Relaxed surfaces of ZrIr3 (Pm-3m)

Miller indices refer to the conventional cell with roughly a = 4.0 Å. A slab's termination, or an adsorbate's site, needn't be the most stable one. Unless it was free, the lattice is the bulk crystal's, which may come from another functional.

A (111) slab (21 Ir and 7 Zr atoms), relaxed in r2SCAN+rVV10:
28
Lattice="5.5768 0 0 2.7884 4.8296 0 0 0 28.6602" pbc="T T F"
Zr 5.577 3.22 7.506
Ir 1.41 0.814 7.582
Ir 4.167 0.814 7.582
Ir 2.788 3.202 7.582
Zr 2.788 1.61 9.798
Ir 5.577 1.631 9.766
Ir 4.201 4.014 9.766
Ir 6.952 4.014 9.766
Zr 0 0 12.067
Ir 4.186 2.417 12.05
Ir 6.968 2.417 12.05
Ir 5.577 4.826 12.05
Ir 1.394 0.805 14.33
Ir 4.183 0.805 14.33
Ir 2.788 3.22 14.33
Zr 5.577 3.22 14.33
Zr 2.788 1.61 16.593
Ir 5.577 1.614 16.61
Ir 4.186 4.023 16.61
Ir 6.968 4.023 16.61
Zr 0 0 18.862
Ir 4.201 2.426 18.894
Ir 6.952 2.426 18.894
Ir 5.577 4.808 18.894
Ir 1.379 0.796 21.078
Ir 4.198 0.796 21.078
Ir 2.788 3.238 21.078
Zr 5.577 3.22 21.155

A (110) slab (36 Ir and 12 Zr atoms), relaxed in r2SCAN+rVV10:
48
Lattice="5.5768 0 0 0 7.8867 0 0 0 31.7303" pbc="T T F"
Ir 1.413 5.915 7.677
Ir 4.164 5.915 7.677
Zr 0 0.01 8.927
Zr 0 3.933 8.927
Ir 2.788 3.959 8.989
Ir 2.788 7.871 8.989
Ir 1.423 1.972 10.223
Ir 4.153 1.972 10.223
Ir 1.376 5.915 10.295
Ir 4.201 5.915 10.295
Zr 2.788 0.014 11.719
Ir 0 3.945 11.661
Zr 2.788 3.93 11.719
Ir 0 7.885 11.661
Ir 1.385 1.972 13.063
Ir 4.192 1.972 13.063
Ir 1.392 5.915 13.071
Ir 4.185 5.915 13.071
Ir 2.788 3.949 14.473
Zr 0 3.95 14.478
Zr 0 7.88 14.478
Ir 2.788 7.881 14.473
Ir 1.392 1.972 15.849
Ir 4.185 1.972 15.849
Ir 1.396 5.915 15.882
Ir 4.181 5.915 15.882
Ir 0 0.006 17.258
Zr 2.788 0.007 17.252
Ir 0 3.937 17.258
Zr 2.788 3.937 17.252
Ir 1.396 1.972 18.66
Ir 4.181 1.972 18.66
Ir 1.403 5.915 18.667
Ir 4.173 5.915 18.667
Zr 0 3.957 20.012
Zr 0 7.873 20.012
Ir 2.788 0.001 20.069
Ir 2.788 3.942 20.069
Ir 1.413 1.972 21.435
Ir 4.164 1.972 21.435
Ir 1.365 5.915 21.507
Ir 4.212 5.915 21.507
Ir 0 0.016 22.741
Ir 0 3.927 22.741
Zr 2.788 3.954 22.804
Zr 2.788 7.876 22.804
Ir 1.375 1.972 24.054
Ir 4.201 1.972 24.054

A (221) slab (24 Ir and 8 Zr atoms), relaxed in r2SCAN+rVV10 with the first 12 atoms held:
32
Lattice="5.5768 0 0 2.7884 8.3651 0 0 0 24.8584" pbc="T T F"
Ir 1.394 4.183 10.786
Ir 4.183 4.183 10.786
Ir 2.788 1.859 11.443
Zr 5.577 1.859 11.443
Ir 4.183 7.9 12.101
Ir 6.971 7.9 12.101
Ir 2.788 5.577 12.758
Zr 5.577 5.577 12.758
Ir 1.394 3.253 13.415
Ir 4.183 3.253 13.415
Zr 2.788 0.929 14.072
Ir 5.577 0.929 14.072
Zr 5.577 7.402 7.595
Ir 2.788 7.354 7.658
Ir 4.178 5.142 8.238
Ir 6.975 5.142 8.238
Zr 2.788 2.787 8.833
Ir 5.577 2.821 8.881
Ir 1.383 0.507 9.409
Ir 4.194 0.507 9.409
Ir 5.577 6.551 10.118
Zr 2.788 6.513 10.163
Ir 4.162 6.973 14.714
Ir 6.992 6.973 14.714
Zr 2.788 4.611 15.409
Ir 5.577 4.596 15.433
Ir 1.395 2.272 15.989
Ir 4.182 2.272 15.989
Ir 2.788 0.03 16.611
Zr 5.577 0.008 16.67
Ir 4.198 6.115 17.192
Ir 6.956 6.115 17.192

A (211) slab (42 Ir and 14 Zr atoms), relaxed in r2SCAN+rVV10:
56
Lattice="5.5768 0 0 0 13.6602 0 0 0 26.2691" pbc="T T F"
Zr 2.788 11.256 7.609
Ir 0 11.628 7.697
Ir 1.467 0.01 8.4
Ir 4.109 0.01 8.4
Ir 1.41 6.798 8.453
Ir 4.167 6.798 8.453
Zr 0 2.31 9.097
Ir 2.788 9 9.089
Zr 0 9.115 9.051
Ir 2.788 2.251 9.187
Ir 1.412 4.554 9.901
Ir 4.165 4.554 9.901
Ir 1.428 11.339 9.918
Ir 4.149 11.339 9.918
Ir 0 0.029 10.711
Ir 0 6.855 10.708
Zr 2.788 6.819 10.793
Zr 2.788 13.651 10.768
Ir 1.37 2.284 11.498
Ir 4.206 2.284 11.498
Ir 1.382 9.119 11.532
Ir 4.195 9.119 11.532
Zr 0 4.565 12.283
Zr 0 11.404 12.348
Ir 2.788 11.362 12.349
Ir 2.788 4.543 12.352
Ir 1.394 0 13.135
Ir 4.183 0 13.135
Ir 1.394 6.83 13.135
Ir 4.183 6.83 13.135
Ir 0 2.298 13.92
Zr 2.788 2.256 13.921
Ir 0 9.118 13.917
Zr 2.788 9.095 13.986
Ir 1.406 4.542 14.737
Ir 4.17 4.542 14.737
Ir 1.418 11.377 14.771
Ir 4.159 11.377 14.771
Zr 0 0.009 15.501
Zr 0 6.841 15.476
Ir 2.788 6.805 15.561
Ir 2.788 13.632 15.558
Ir 1.36 2.321 16.351
Ir 4.216 2.321 16.351
Ir 1.377 9.106 16.368
Ir 4.2 9.106 16.368
Ir 0 11.409 17.082
Zr 2.788 4.545 17.218
Ir 0 4.66 17.18
Zr 2.788 11.35 17.172
Ir 1.379 6.863 17.816
Ir 4.198 6.863 17.816
Ir 1.321 13.65 17.87
Ir 4.256 13.65 17.87
Ir 2.788 2.032 18.572
Zr 0 2.404 18.66
